Relaxed point defects in ZnScCrS4 (Imma)

Each is one defect in a periodic cell, named by the atoms that it adds and removes. Nearby atoms may have rearranged, and its site needn't be the most stable one. Unless it was free, the lattice is the bulk crystal's, which may come from another functional.

One Cr vacancy (Cr11S48Sc12Zn12, net moment 5.2 μB), relaxed in r2SCAN:
83
Lattice="7.2636 -7.2379 0 0 -7.2379 10.2445 0 -21.7138 0" pbc="T T T"
Sc 0.083 -21.683 0.047
Sc 0.096 -18.141 0.046
Sc 0.004 -3.608 0
S 5.488 -19.906 0.11
S 1.782 -12.662 0.127
S 5.491 -12.661 0.128
S 1.787 -5.424 0.137
S 5.529 -27.146 0.151
S 1.826 -19.915 0.21
Zn 3.715 -23.579 1.233
Zn 3.691 -16.246 1.236
Zn 3.66 -9.034 1.242
Cr 5.369 -19.902 2.526
S 3.856 -18.15 2.549
S 7.039 -28.896 2.574
Cr 5.526 -27.144 2.596
S 3.621 -25.536 2.564
S 7.026 -25.378 2.572
S 3.869 -21.668 2.55
S 0.011 -14.272 2.558
S 3.632 -14.296 2.56
S 7.253 -14.33 2.558
Cr 1.814 -12.65 2.558
Cr 5.448 -12.666 2.561
S 0.007 -11.028 2.555
S 3.642 -11.003 2.564
S 3.625 -7.067 2.567
Cr 1.818 -5.444 2.565
S 0 -3.798 2.562
Zn 7.205 -30.8 3.887
Zn 7.18 -23.467 3.889
Zn 7.235 -16.298 3.88
S 1.806 -19.893 4.912
S 5.407 -27.141 5.013
S 5.366 -19.9 4.971
S 1.844 -12.671 4.985
S 5.405 -12.672 4.994
S 1.85 -5.433 4.995
Sc 3.625 -25.326 5.129
Sc 3.536 -21.668 5.076
Sc 3.549 -18.125 5.075
Sc 3.628 -14.487 5.122
Sc 3.616 -10.868 5.131
Sc 3.624 -7.238 5.135
S 1.822 -23.537 5.245
S 1.82 -16.267 5.236
S 5.377 -30.778 5.282
S 5.353 -23.484 5.281
S 5.382 -16.306 5.261
S 1.843 -9.051 5.26
Zn 7.232 -19.898 6.347
Zn 0.06 -19.902 6.362
Zn 7.263 -12.674 6.395
Cr 5.454 -30.779 7.69
S 3.633 -29.125 7.693
S 0.009 -25.181 7.703
S 3.632 -25.166 7.685
S 7.262 -25.159 7.673
Cr 1.816 -23.523 7.683
Cr 5.441 -23.506 7.677
S 0 -21.88 7.682
S 3.623 -21.866 7.664
S 7.261 -21.859 7.672
S 3.627 -17.926 7.664
S 7.258 -17.94 7.682
Cr 1.814 -16.278 7.673
Cr 5.448 -16.285 7.683
S 3.637 -14.631 7.685
S 3.635 -10.712 7.694
Cr 1.818 -9.055 7.693
S 0.005 -7.407 7.703
Zn 3.571 -27.144 9.004
Zn 3.633 -19.897 8.972
Zn 3.663 -12.673 9.02
S 5.542 -30.801 10.086
S 1.81 -23.509 10.122
S 5.518 -23.506 10.085
S 1.788 -16.282 10.106
S 5.513 -16.265 10.106
S 1.812 -9.065 10.131
Sc 0.007 -21.721 10.238
Sc 0.007 -18.095 10.232
Sc 0.016 -14.464 10.236
